Relaxed structures from a DFT study of these cases:
- a 2-atom Ta cluster on hydroxylated α-Al2O3(0001), with 15.3 bridging OH per nm²
- a single Ta adatom on hydroxylated α-Al2O3(0001), with 15.3 bridging OH per nm²
- a 3-atom Ta cluster on hydroxylated α-Al2O3(0001), with 15.3 bridging OH per nm²
- a 4-atom Ta cluster on hydroxylated α-Al2O3(0001), with 15.3 bridging OH per nm²
- a 5-atom Ta cluster on hydroxylated α-Al2O3(0001), with 15.3 bridging OH per nm²
- a 6-atom Ta cluster on hydroxylated α-Al2O3(0001), with 15.3 bridging OH per nm²

They can include metastable forms and reference structures, such as a clean host or a free molecule. Learned potentials proposed many of the starting structures, and made any amorphous part.

A slab (Al49H21O84Ta, net moment 3 μB), relaxed in r2SCAN+rVV10 with the first 35 atoms held:
155
Lattice="12.5758 0 0 -6.2879 10.891 0 0 0 26" pbc="T T F"
Al 0.001 0 2
Al 8.085 1.556 2
Al 3.594 3.112 2
Al -0.897 4.668 2
Al 7.187 6.224 2
Al 2.696 7.78 2
Al -1.796 9.336 2
O 11.002 0.59 2.137
O 1.299 1.069 2.137
O 3.871 1.453 2.137
O 6.511 2.146 2.137
O 9.383 2.625 2.137
O -0.621 3.009 2.137
O 2.019 3.702 2.137
O 4.892 4.181 2.137
O 7.464 4.565 2.137
O -2.472 5.258 2.137
O 0.401 5.737 2.137
O 2.972 6.121 2.137
O 5.612 6.814 2.137
O -4.091 7.293 2.137
O -1.519 7.677 2.137
O 1.121 8.369 2.137
O 3.994 8.848 2.137
O 6.565 9.233 2.137
O -3.37 9.925 2.137
O -0.498 10.404 2.137
O 2.074 10.788 2.137
Al 5.39 1.038 3.002
Al 0.899 2.594 3.002
Al 8.984 4.149 3.002
Al 4.492 5.705 3.002
Al 0.001 7.261 3.002
Al -4.49 8.817 3.002
Al 3.594 10.373 3.002
Al 2.696 0.52 3.283
Al 10.78 2.075 3.281
Al 6.288 3.629 3.282
Al 1.797 5.186 3.282
Al -2.692 6.742 3.28
Al 5.389 8.3 3.28
Al 0.898 9.854 3.28
O 4.275 0.065 4.28
O 6.788 0.56 4.277
O 9.596 0.933 4.277
O -0.215 1.621 4.279
O 2.298 2.114 4.28
O 5.106 2.49 4.279
O 7.869 3.179 4.28
O 10.383 3.671 4.277
O 0.616 4.044 4.278
O 3.379 4.733 4.282
O 5.89 5.231 4.282
O 8.701 5.602 4.279
O -1.113 6.288 4.28
O 1.399 6.781 4.277
O 4.211 7.156 4.283
O 6.971 7.844 4.281
O -3.094 8.336 4.281
O -0.285 8.711 4.278
O 2.477 9.402 4.276
O 4.993 9.893 4.278
O -4.777 10.265 4.282
Al 7.191 6.223 5.138
Al 2.69 7.779 5.148
Al -0.001 0.002 5.154
Al 8.082 1.556 5.153
Al 3.595 3.111 5.156
Al -0.894 4.664 5.154
Al -1.794 9.334 5.153
Al 5.387 1.037 5.613
Al 0.899 2.591 5.615
Al 8.987 4.145 5.611
Al 4.489 5.706 5.616
Al -0.004 7.259 5.614
Al -4.489 8.819 5.608
Al 3.585 10.383 5.605
O 3.791 8.745 6.446
O 8.357 0.122 6.461
O 11.19 0.476 6.46
O 1.113 0.954 6.468
O 3.871 1.678 6.467
O 6.693 2.033 6.467
O 9.198 2.518 6.465
O -0.621 3.23 6.464
O 2.205 3.588 6.469
O 4.709 4.079 6.47
O 7.457 4.785 6.454
O -2.285 5.144 6.465
O 0.218 5.629 6.467
O 2.973 6.345 6.467
O 5.804 6.717 6.49
O 8.294 7.187 6.479
O -1.522 7.899 6.464
O 1.302 8.254 6.465
O 6.564 9.436 6.474
O -3.185 9.813 6.465
O -0.684 10.297 6.465
Al 5.343 8.317 7.35
Al 2.702 0.516 7.396
Al 10.783 2.07 7.392
Al 6.287 3.62 7.396
Al 1.8 5.183 7.396
Al -2.676 6.737 7.4
Al 0.899 9.851 7.391
Al 12.559 0.019 7.732
Al 8.064 1.573 7.725
Al 3.57 3.13 7.731
Al -0.915 4.684 7.726
Al 7.19 6.204 7.69
Al 2.666 7.794 7.724
Al -1.813 9.355 7.726
O 6.934 0.443 8.604
O 9.606 1.096 8.565
O -0.425 1.536 8.627
O 2.441 1.995 8.604
O 5.114 2.666 8.575
O 7.659 3.097 8.62
O -2.047 3.553 8.604
O 0.624 4.208 8.57
O 3.169 4.652 8.629
O 6.047 5.134 8.608
O 8.719 5.756 8.554
O -1.317 6.206 8.624
O 1.553 6.665 8.615
O 4.23 7.347 8.567
O -2.958 8.228 8.588
H 7.619 8.422 8.557
O -0.275 8.875 8.565
O 2.272 9.32 8.616
O 5.135 9.769 8.565
H 3.021 9.94 8.64
O -4.763 10.419 8.563
O -2.217 10.874 8.626
H 4.824 0.596 8.659
H 0.328 2.151 8.661
H 8.412 3.709 8.654
H 3.921 5.266 8.671
H -0.569 6.825 8.663
O 6.875 7.783 8.694
H 7.3 0.17 9.448
H 9.778 1.326 9.478
H 2.79 1.721 9.455
H 5.283 2.904 9.486
H -1.682 3.283 9.45
H 0.792 4.451 9.48
H 6.39 4.882 9.473
H 8.88 5.915 9.488
H 1.931 6.396 9.456
H 4.337 7.637 9.489
H -2.691 7.986 9.479
H -0.107 9.098 9.48
H 5.331 9.546 9.493
H -4.612 10.601 9.492
Ta 6.657 7.623 10.767

A slab (Al49H21O84Ta, net moment 3 μB), relaxed in r2SCAN+rVV10 with the first 35 atoms held:
155
Lattice="12.5758 0 0 -6.2879 10.891 0 0 0 26" pbc="T T F"
Al 0.001 0 2
Al 8.085 1.556 2
Al 3.594 3.112 2
Al -0.897 4.668 2
Al 7.187 6.224 2
Al 2.696 7.78 2
Al -1.796 9.336 2
O 11.002 0.59 2.137
O 1.299 1.069 2.137
O 3.871 1.453 2.137
O 6.511 2.146 2.137
O 9.383 2.625 2.137
O -0.621 3.009 2.137
O 2.019 3.702 2.137
O 4.892 4.181 2.137
O 7.464 4.565 2.137
O -2.472 5.258 2.137
O 0.401 5.737 2.137
O 2.972 6.121 2.137
O 5.612 6.814 2.137
O -4.091 7.293 2.137
O -1.519 7.677 2.137
O 1.121 8.369 2.137
O 3.994 8.848 2.137
O 6.565 9.233 2.137
O -3.37 9.925 2.137
O -0.498 10.404 2.137
O 2.074 10.788 2.137
Al 5.39 1.038 3.002
Al 0.899 2.594 3.002
Al 8.984 4.149 3.002
Al 4.492 5.705 3.002
Al 0.001 7.261 3.002
Al -4.49 8.817 3.002
Al 3.594 10.373 3.002
Al 2.695 0.519 3.282
Al 10.783 2.075 3.281
Al 6.288 3.634 3.28
Al 1.796 5.186 3.28
Al -2.695 6.742 3.283
Al 5.392 8.298 3.282
Al 0.898 9.853 3.279
O 4.279 0.066 4.282
O 6.79 0.563 4.281
O 9.595 0.93 4.281
O -0.215 1.62 4.278
O 2.298 2.115 4.273
O 5.11 2.489 4.282
O 7.865 3.178 4.281
O 10.38 3.67 4.278
O 0.613 4.044 4.275
O 3.377 4.735 4.275
O 5.892 5.228 4.278
O 8.698 5.598 4.282
O -1.114 6.289 4.282
O 1.398 6.782 4.274
O 4.209 7.156 4.277
O 6.973 7.844 4.281
O -3.091 8.337 4.28
O -0.284 8.715 4.281
O 2.478 9.402 4.284
O 4.992 9.894 4.277
O -4.772 10.266 4.278
Al 8.085 1.562 5.135
Al 3.589 3.114 5.147
Al 2.698 7.772 5.148
Al -0.896 4.663 5.156
Al 7.187 6.224 5.16
Al -1.799 9.334 5.154
Al -6.282 10.889 5.154
Al 5.383 1.048 5.614
Al 0.895 2.593 5.612
Al 8.986 4.156 5.615
Al 4.49 5.71 5.611
Al -0.009 7.25 5.606
Al -4.491 8.814 5.618
Al 3.602 10.37 5.609
O 4.698 4.075 6.449
O 8.342 0.114 6.47
O 11.19 0.479 6.459
O 1.116 0.961 6.46
O 3.865 1.678 6.461
O 6.697 2.03 6.501
O 9.2 2.515 6.458
O -0.622 3.235 6.46
O 2.201 3.592 6.457
O 7.463 4.775 6.474
O -2.284 5.15 6.468
O 0.215 5.63 6.463
O 2.97 6.347 6.461
O 5.801 6.698 6.468
O 8.304 7.182 6.473
O -1.509 7.911 6.473
O 1.304 8.244 6.455
O 3.806 8.741 6.466
O 6.565 9.454 6.463
O -3.178 9.815 6.468
O -0.672 10.318 6.474
Al 0.898 9.812 7.322
Al 2.691 0.52 7.397
Al 10.808 2.077 7.402
Al 6.261 3.643 7.376
Al 1.797 5.188 7.391
Al -2.685 6.745 7.405
Al 5.398 8.294 7.397
Al 12.557 0.018 7.726
Al 8.117 1.557 7.685
Al 3.559 3.13 7.713
Al -0.917 4.688 7.733
Al 7.172 6.238 7.743
Al 2.68 7.797 7.726
Al -1.818 9.369 7.734
O 9.646 1.097 8.536
O -0.404 1.544 8.616
O 2.439 2.005 8.603
O 5.106 2.676 8.579
O 7.701 3.083 8.647
O 10.515 3.562 8.588
O 0.627 4.218 8.559
O 3.167 4.657 8.609
O 6.036 5.101 8.585
H 3.921 5.268 8.644
O 8.716 5.759 8.571
O -1.312 6.213 8.628
O 1.537 6.685 8.599
O 4.212 7.33 8.57
O 6.761 7.761 8.629
O -2.931 8.227 8.611
O -0.253 8.97 8.573
O 2.268 9.36 8.586
O 5.13 9.781 8.592
H 3.051 9.941 8.595
O -4.769 10.429 8.564
O -2.235 10.882 8.628
H 4.769 0.637 8.722
H 0.354 2.15 8.652
H 8.438 3.729 8.692
H -0.545 6.807 8.665
H 7.506 8.384 8.667
O 7.053 0.585 8.859
H 1.323 10.878 9.386
H 9.725 1.285 9.48
H 2.795 1.764 9.462
H 5.128 3.016 9.507
H -1.801 3.307 9.478
H 0.807 4.397 9.482
H 6.243 4.826 9.491
H 8.873 5.942 9.498
H 1.876 6.415 9.456
H 4.399 7.523 9.488
H -2.586 7.959 9.465
H -0.108 9.253 9.477
H 5.452 9.536 9.462
H -4.594 10.663 9.476
Ta 7.078 2.158 10.561

A slab (Al49H21O84Ta, net moment 3 μB), relaxed in r2SCAN+rVV10 with the first 35 atoms held:
155
Lattice="12.5758 0 0 -6.2879 10.891 0 0 0 26" pbc="T T F"
Al 0.001 0 2
Al 8.085 1.556 2
Al 3.594 3.112 2
Al -0.897 4.668 2
Al 7.187 6.224 2
Al 2.696 7.78 2
Al -1.796 9.336 2
O 11.002 0.59 2.137
O 1.299 1.069 2.137
O 3.871 1.453 2.137
O 6.511 2.146 2.137
O 9.383 2.625 2.137
O -0.621 3.009 2.137
O 2.019 3.702 2.137
O 4.892 4.181 2.137
O 7.464 4.565 2.137
O -2.472 5.258 2.137
O 0.401 5.737 2.137
O 2.972 6.121 2.137
O 5.612 6.814 2.137
O -4.091 7.293 2.137
O -1.519 7.677 2.137
O 1.121 8.369 2.137
O 3.994 8.848 2.137
O 6.565 9.233 2.137
O -3.37 9.925 2.137
O -0.498 10.404 2.137
O 2.074 10.788 2.137
Al 5.39 1.038 3.002
Al 0.899 2.594 3.002
Al 8.984 4.149 3.002
Al 4.492 5.705 3.002
Al 0.001 7.261 3.002
Al -4.49 8.817 3.002
Al 3.594 10.373 3.002
Al 2.696 0.519 3.281
Al 10.779 2.073 3.279
Al 6.289 3.632 3.282
Al 1.8 5.188 3.281
Al -2.697 6.745 3.28
Al 5.391 8.297 3.281
Al 0.898 9.854 3.282
O 4.277 0.066 4.281
O 6.789 0.556 4.278
O 9.597 0.934 4.28
O -0.217 1.623 4.284
O 2.297 2.116 4.279
O 5.107 2.488 4.278
O 7.871 3.175 4.279
O 10.383 3.67 4.276
O 0.613 4.045 4.282
O 3.376 4.733 4.28
O 5.891 5.226 4.276
O 8.701 5.6 4.283
O -1.114 6.291 4.278
O 1.399 6.783 4.28
O 4.208 7.156 4.278
O 6.97 7.847 4.278
O -3.09 8.339 4.277
O -0.283 8.711 4.282
O 2.479 9.4 4.283
O 4.992 9.895 4.276
O -4.774 10.27 4.277
Al 8.082 1.554 5.15
Al -0.9 4.672 5.129
Al 3.597 3.112 5.153
Al 7.18 6.224 5.162
Al 2.7 7.775 5.157
Al -1.797 9.335 5.156
Al -6.286 10.886 5.151
Al 5.386 1.035 5.615
Al 0.904 2.591 5.61
Al 8.978 4.158 5.609
Al 4.496 5.707 5.616
Al 0.003 7.27 5.614
Al -4.496 8.823 5.61
Al 3.588 10.363 5.61
O 8.293 7.188 6.449
O 8.367 0.126 6.47
O 11.182 0.473 6.462
O 1.108 0.965 6.467
O 3.867 1.676 6.463
O 6.697 2.031 6.463
O 9.204 2.534 6.471
O -0.631 3.23 6.469
O 2.202 3.593 6.467
O 4.704 4.074 6.464
O 7.46 4.779 6.458
O -2.269 5.143 6.47
O 0.223 5.636 6.468
O 2.975 6.346 6.464
O 5.805 6.692 6.469
O -1.519 7.892 6.47
O 1.309 8.259 6.473
O 3.813 8.739 6.467
O 6.563 9.46 6.462
O -3.182 9.817 6.461
O -0.679 10.295 6.472
Al 10.774 2.051 7.347
Al 2.696 0.516 7.394
Al 6.279 3.631 7.388
Al 1.823 5.192 7.4
Al -2.728 6.755 7.363
Al 5.406 8.283 7.393
Al 0.906 9.85 7.403
Al 12.551 0.02 7.728
Al 8.059 1.574 7.723
Al 3.571 3.129 7.726
Al -0.866 4.684 7.671
Al 2.683 7.801 7.732
Al -1.81 9.359 7.732
Al 7.212 6.224 7.757
O 6.944 0.442 8.613
O 9.615 1.164 8.575
O -0.434 1.577 8.601
O 2.434 2.005 8.6
H 0.346 2.16 8.614
O 5.11 2.651 8.567
O 7.646 3.094 8.617
H 8.36 3.746 8.592
O 0.639 4.221 8.559
O 3.185 4.655 8.624
O 6.052 5.11 8.611
O 8.764 5.78 8.575
O 1.547 6.67 8.611
O 4.223 7.321 8.567
O 6.772 7.761 8.614
O -2.959 8.238 8.567
O -0.275 8.866 8.579
O 2.28 9.323 8.63
O 5.136 9.783 8.604
O -4.775 10.449 8.571
O -2.222 10.88 8.628
H 4.809 0.614 8.661
O -1.992 3.651 8.735
H 3.942 5.264 8.651
O -1.342 6.179 8.653
H 7.528 8.371 8.652
H 3.042 9.925 8.664
H -0.62 6.823 8.794
H -1.466 3.187 9.406
H 7.309 0.177 9.46
H 9.754 1.441 9.482
H 2.781 1.743 9.455
H 5.285 2.896 9.475
H 0.743 4.454 9.484
H 6.395 4.868 9.476
H 1.911 6.398 9.457
H 4.411 7.526 9.482
H -2.773 8.002 9.482
H -0.124 9.111 9.492
H 5.493 9.514 9.454
H -4.594 10.655 9.487
Ta -2.76 5.286 10.195
H 8.979 5.625 11.764

A slab (Al49H21O84Ta, net moment 3 μB), relaxed in PBEsol with the first 35 atoms held:
155
Lattice="12.5758 0 0 -6.2879 10.891 0 0 0 26" pbc="T T F"
Al 0.001 0 2
Al 8.085 1.556 2
Al 3.594 3.112 2
Al -0.897 4.668 2
Al 7.187 6.224 2
Al 2.696 7.78 2
Al -1.796 9.336 2
O 11.002 0.59 2.137
O 1.299 1.069 2.137
O 3.871 1.453 2.137
O 6.511 2.146 2.137
O 9.383 2.625 2.137
O -0.621 3.009 2.137
O 2.019 3.702 2.137
O 4.892 4.181 2.137
O 7.464 4.565 2.137
O -2.472 5.258 2.137
O 0.401 5.737 2.137
O 2.972 6.121 2.137
O 5.612 6.814 2.137
O -4.091 7.293 2.137
O -1.519 7.677 2.137
O 1.121 8.369 2.137
O 3.994 8.848 2.137
O 6.565 9.233 2.137
O -3.37 9.925 2.137
O -0.498 10.404 2.137
O 2.074 10.788 2.137
Al 5.39 1.038 3.002
Al 0.899 2.594 3.002
Al 8.984 4.149 3.002
Al 4.492 5.705 3.002
Al 0.001 7.261 3.002
Al -4.49 8.817 3.002
Al 3.594 10.373 3.002
Al 2.696 0.52 3.295
Al 10.781 2.075 3.292
Al 6.288 3.629 3.293
Al 1.797 5.186 3.294
Al -2.691 6.742 3.291
Al 5.389 8.299 3.291
Al 0.898 9.855 3.292
O 4.274 0.067 4.289
O 6.786 0.559 4.286
O 9.598 0.934 4.286
O -0.216 1.622 4.289
O 2.297 2.111 4.29
O 5.109 2.49 4.288
O 7.868 3.181 4.289
O 10.381 3.669 4.287
O 0.619 4.043 4.288
O 3.378 4.735 4.292
O 5.888 5.229 4.292
O 8.705 5.602 4.288
O -1.115 6.289 4.29
O 1.396 6.779 4.286
O 4.213 7.157 4.294
O 6.97 7.846 4.29
O -3.096 8.334 4.29
O -0.283 8.711 4.287
O 2.475 9.403 4.284
O 4.992 9.891 4.288
O -4.776 10.264 4.292
Al 7.193 6.223 5.147
Al -0.001 0.001 5.168
Al 8.082 1.556 5.166
Al 3.596 3.111 5.169
Al -0.893 4.664 5.168
Al 2.688 7.778 5.161
Al -1.794 9.334 5.166
Al 5.387 1.037 5.626
Al 0.898 2.59 5.628
Al 8.988 4.144 5.623
Al 4.489 5.707 5.63
Al -0.006 7.258 5.627
Al -4.488 8.818 5.62
Al 3.583 10.384 5.616
O 8.357 0.124 6.478
O 11.191 0.474 6.48
O 1.114 0.95 6.487
O 3.871 1.679 6.484
O 6.693 2.033 6.487
O 9.199 2.516 6.482
O -0.62 3.23 6.481
O 2.206 3.588 6.488
O 4.709 4.079 6.49
O 7.454 4.783 6.467
O -2.286 5.144 6.486
O 0.218 5.628 6.484
O 2.971 6.347 6.482
O 5.81 6.721 6.508
O 8.296 7.187 6.499
O -1.525 7.9 6.482
O 1.301 8.252 6.486
O 3.785 8.746 6.46
O 6.563 9.433 6.495
O -3.184 9.812 6.484
O -0.682 10.296 6.481
Al 2.704 0.515 7.417
Al 10.784 2.07 7.413
Al 6.286 3.619 7.423
Al 1.8 5.183 7.416
Al -2.675 6.736 7.429
Al 5.332 8.321 7.361
Al 0.901 9.852 7.41
Al 7.193 6.198 7.707
Al 12.558 0.018 7.762
Al 8.063 1.577 7.753
Al 3.568 3.13 7.759
Al -0.916 4.686 7.755
Al 2.664 7.795 7.756
Al -1.81 9.357 7.752
O 6.928 0.439 8.639
O 9.608 1.081 8.593
O 2.433 1.988 8.638
O 5.115 2.651 8.606
O 10.526 3.547 8.639
O 0.628 4.193 8.598
O 6.035 5.14 8.634
O 8.719 5.739 8.586
O 4.242 7.33 8.582
O -2.969 8.23 8.618
H 7.672 8.47 8.594
O -0.27 8.858 8.592
O 2.276 9.332 8.648
O 5.126 9.762 8.594
O -4.756 10.394 8.583
H 4.844 0.612 8.681
O -0.418 1.544 8.66
H 0.348 2.167 8.681
O 7.663 3.107 8.651
H 8.424 3.734 8.68
O 3.175 4.662 8.66
H 3.942 5.283 8.677
O -1.31 6.216 8.656
O 1.551 6.659 8.653
H -0.553 6.848 8.682
O 6.921 7.801 8.748
H 3.042 9.956 8.655
O -2.211 10.882 8.659
H 7.352 0.129 9.456
H 9.78 1.355 9.505
H 2.831 1.674 9.466
H 5.287 2.931 9.516
H -1.631 3.245 9.462
H 0.795 4.477 9.508
H 6.4 4.907 9.509
H 8.807 5.973 9.53
H 1.986 6.352 9.467
H 4.403 7.585 9.525
H -2.686 7.967 9.51
H -0.102 9.118 9.508
H 5.326 9.514 9.532
H -4.608 10.56 9.527
Ta 6.667 7.644 10.731

A slab (Al49H21O84Ta, net moment 3 μB), relaxed in rev-vdW-DF2 with the first 35 atoms held:
155
Lattice="12.5758 0 0 -6.2879 10.891 0 0 0 26" pbc="T T F"
Al 0.001 0 2
Al 8.085 1.556 2
Al 3.594 3.112 2
Al -0.897 4.668 2
Al 7.187 6.224 2
Al 2.696 7.78 2
Al -1.796 9.336 2
O 11.002 0.59 2.137
O 1.299 1.069 2.137
O 3.871 1.453 2.137
O 6.511 2.146 2.137
O 9.383 2.625 2.137
O -0.621 3.009 2.137
O 2.019 3.702 2.137
O 4.892 4.181 2.137
O 7.464 4.565 2.137
O -2.472 5.258 2.137
O 0.401 5.737 2.137
O 2.972 6.121 2.137
O 5.612 6.814 2.137
O -4.091 7.293 2.137
O -1.519 7.677 2.137
O 1.121 8.369 2.137
O 3.994 8.848 2.137
O 6.565 9.233 2.137
O -3.37 9.925 2.137
O -0.498 10.404 2.137
O 2.074 10.788 2.137
Al 5.39 1.038 3.002
Al 0.899 2.594 3.002
Al 8.984 4.149 3.002
Al 4.492 5.705 3.002
Al 0.001 7.261 3.002
Al -4.49 8.817 3.002
Al 3.594 10.373 3.002
Al 2.696 0.52 3.303
Al 10.78 2.075 3.3
Al 6.288 3.629 3.301
Al 1.797 5.186 3.302
Al -2.691 6.742 3.3
Al 5.389 8.299 3.299
Al 0.898 9.854 3.3
O 4.273 0.066 4.3
O 6.788 0.558 4.296
O 9.598 0.935 4.297
O -0.217 1.622 4.298
O 2.298 2.111 4.299
O 5.108 2.491 4.298
O 7.867 3.18 4.299
O 10.383 3.669 4.297
O 0.618 4.044 4.298
O 3.377 4.734 4.301
O 5.89 5.229 4.302
O 8.704 5.604 4.298
O -1.116 6.288 4.3
O 1.399 6.779 4.295
O 4.213 7.158 4.304
O 6.969 7.844 4.301
O -3.094 8.334 4.3
O -0.283 8.712 4.297
O 2.474 9.403 4.294
O 4.994 9.891 4.298
O -4.776 10.266 4.302
Al -0.001 0.002 5.181
Al 8.082 1.556 5.181
Al 3.595 3.111 5.184
Al -0.893 4.664 5.182
Al 7.193 6.222 5.163
Al 2.688 7.779 5.175
Al -1.793 9.334 5.181
Al 5.387 1.037 5.642
Al 0.899 2.59 5.644
Al 8.988 4.145 5.64
Al 4.488 5.706 5.646
Al -0.005 7.258 5.643
Al -4.488 8.818 5.637
Al 3.583 10.384 5.632
O 8.356 0.121 6.499
O 11.19 0.476 6.499
O 1.116 0.952 6.506
O 3.87 1.677 6.506
O 6.692 2.035 6.506
O 9.201 2.517 6.503
O -0.621 3.228 6.502
O 2.205 3.589 6.508
O 4.711 4.079 6.509
O 7.455 4.783 6.49
O -2.286 5.146 6.504
O 0.22 5.628 6.505
O 2.97 6.344 6.503
O 5.808 6.723 6.53
O 8.296 7.189 6.522
O -1.524 7.897 6.503
O 1.3 8.255 6.505
O 3.787 8.747 6.481
O 6.563 9.431 6.516
O -3.185 9.815 6.503
O -0.681 10.296 6.503
Al 2.704 0.515 7.444
Al 10.785 2.07 7.44
Al 6.287 3.62 7.448
Al 1.801 5.182 7.444
Al 5.333 8.32 7.389
Al 0.901 9.852 7.438
Al -2.675 6.736 7.452
Al 7.191 6.201 7.739
Al 12.56 0.019 7.785
Al 8.064 1.575 7.778
Al 3.569 3.13 7.785
Al -0.915 4.684 7.781
Al 2.664 7.795 7.779
Al -1.811 9.356 7.778
O 9.608 1.081 8.624
O 5.115 2.653 8.636
O 0.628 4.194 8.628
O 8.721 5.74 8.611
O 4.239 7.331 8.611
O -2.967 8.231 8.648
H 7.659 8.45 8.64
O -0.271 8.86 8.623
O 5.126 9.766 8.621
O -4.757 10.401 8.615
O 6.923 0.445 8.665
H 4.841 0.609 8.722
O -0.418 1.54 8.69
O 2.429 1.995 8.665
H 0.344 2.162 8.725
O 7.664 3.103 8.682
O 10.52 3.553 8.665
H 8.424 3.726 8.72
O 3.177 4.659 8.69
O 6.033 5.14 8.661
H 3.94 5.279 8.721
O -1.31 6.212 8.687
O 1.544 6.665 8.678
H -0.553 6.839 8.725
O 2.277 9.327 8.678
H 3.036 9.953 8.7
O -2.21 10.879 8.688
O 6.911 7.791 8.796
H 7.303 0.164 9.512
H 9.778 1.33 9.543
H 2.79 1.708 9.519
H -1.681 3.279 9.517
H 0.793 4.45 9.546
H 6.364 4.914 9.55
H 1.937 6.386 9.521
H -2.699 7.989 9.549
H -0.106 9.098 9.546
H 5.284 2.91 9.554
H 8.842 5.938 9.557
H 4.375 7.575 9.555
H 5.311 9.551 9.564
H -4.611 10.569 9.559
Ta 6.686 7.658 10.823

A slab (Al49H21O84Ta2, net moment 2 μB), relaxed in r2SCAN+rVV10 with the first 35 atoms held:
156
Lattice="12.5758 0 0 -6.2879 10.891 0 0 0 26" pbc="T T F"
Al 0.001 0 2
Al 8.085 1.556 2
Al 3.594 3.112 2
Al -0.897 4.668 2
Al 7.187 6.224 2
Al 2.696 7.78 2
Al -1.796 9.336 2
O 11.002 0.59 2.137
O 1.299 1.069 2.137
O 3.871 1.453 2.137
O 6.511 2.146 2.137
O 9.383 2.625 2.137
O -0.621 3.009 2.137
O 2.019 3.702 2.137
O 4.892 4.181 2.137
O 7.464 4.565 2.137
O -2.472 5.258 2.137
O 0.401 5.737 2.137
O 2.972 6.121 2.137
O 5.612 6.814 2.137
O -4.091 7.293 2.137
O -1.519 7.677 2.137
O 1.121 8.369 2.137
O 3.994 8.848 2.137
O 6.565 9.233 2.137
O -3.37 9.925 2.137
O -0.498 10.404 2.137
O 2.074 10.788 2.137
Al 5.39 1.038 3.002
Al 0.899 2.594 3.002
Al 8.984 4.149 3.002
Al 4.492 5.705 3.002
Al 0.001 7.261 3.002
Al -4.49 8.817 3.002
Al 3.594 10.373 3.002
Al 2.699 0.518 3.28
Al 10.779 2.078 3.278
Al 6.288 3.632 3.281
Al 1.798 5.188 3.282
Al -2.694 6.743 3.282
Al 5.39 8.295 3.282
Al 0.897 9.852 3.282
O 4.277 0.063 4.281
O 6.792 0.555 4.279
O 9.596 0.93 4.282
O -0.216 1.621 4.277
O 2.298 2.113 4.278
O 5.109 2.485 4.277
O 7.868 3.178 4.276
O 10.383 3.67 4.278
O 0.616 4.044 4.274
O 3.38 4.731 4.28
O 5.89 5.228 4.277
O 8.696 5.602 4.277
O -1.113 6.29 4.277
O 1.4 6.782 4.279
O 4.206 7.157 4.28
O 6.967 7.848 4.283
O -3.095 8.34 4.278
O -0.283 8.712 4.279
O 2.48 9.4 4.284
O 4.989 9.899 4.284
O -4.777 10.269 4.279
Al 0.004 0.003 5.133
Al 8.08 1.557 5.142
Al 3.602 3.109 5.155
Al -0.895 4.674 5.152
Al 7.183 6.224 5.158
Al 2.694 7.775 5.156
Al -1.795 9.331 5.157
Al 5.388 1.03 5.617
Al 0.913 2.599 5.597
Al 8.976 4.164 5.607
Al 4.49 5.699 5.615
Al -0.004 7.26 5.618
Al -4.495 8.815 5.615
Al 3.587 10.366 5.607
O 9.188 2.512 6.447
O -0.606 3.231 6.447
O 8.373 0.105 6.489
O 11.181 0.512 6.481
O 1.107 0.965 6.468
O 3.87 1.672 6.464
O 6.702 2.027 6.46
O 2.212 3.585 6.458
O 4.715 4.068 6.466
O 7.461 4.788 6.463
O -2.285 5.151 6.453
O 0.214 5.625 6.465
O 2.969 6.334 6.465
O 5.79 6.699 6.471
O 8.291 7.188 6.466
O -1.526 7.9 6.462
O 1.304 8.252 6.475
O 3.798 8.743 6.476
O 6.543 9.46 6.462
O -3.192 9.815 6.465
O -0.681 10.295 6.472
Al 10.775 2.147 7.319
Al 2.709 0.513 7.406
Al 6.303 3.624 7.398
Al 1.798 5.161 7.399
Al -2.699 6.744 7.395
Al 5.373 8.289 7.402
Al 0.893 9.836 7.421
Al 0.007 0 7.682
Al 8.063 1.555 7.706
Al 3.59 3.123 7.727
Al -0.92 4.704 7.738
Al 7.16 6.253 7.736
Al 2.657 7.751 7.726
Al -1.825 9.353 7.731
H 10.075 0.238 8.469
H 0.459 2.165 8.535
O 10.508 3.551 8.528
O 6.966 0.434 8.609
O 9.667 1.12 8.624
O 2.424 2.007 8.573
O 5.131 2.644 8.563
O 7.702 3.073 8.614
H 8.448 3.698 8.628
O 0.617 4.186 8.554
O 3.175 4.636 8.624
O 6.049 5.101 8.611
O 8.702 5.773 8.562
O -1.333 6.216 8.624
O 1.527 6.624 8.593
O 4.209 7.339 8.576
O 6.732 7.785 8.615
O -2.965 8.229 8.595
O -0.295 8.874 8.576
O 5.058 9.864 8.565
O -4.778 10.431 8.563
O -2.226 10.875 8.623
H 4.804 0.609 8.666
O -0.328 1.577 8.659
H 3.924 5.252 8.664
H -0.586 6.837 8.666
H 7.48 8.402 8.674
O 2.204 9.216 8.68
H 2.987 9.694 8.957
H 7.254 0.278 9.518
H 2.622 1.796 9.49
H 5.295 2.839 9.485
H 10.676 3.258 9.468
H 0.763 4.348 9.489
H 6.404 4.839 9.464
H 8.903 5.941 9.482
H 1.842 6.375 9.464
H 4.41 7.524 9.494
H -2.633 7.971 9.458
H -0.109 9.1 9.487
H 5.239 9.82 9.523
H -4.636 10.607 9.498
Ta 9.827 1.256 10.81
Ta -0.537 1.573 10.794
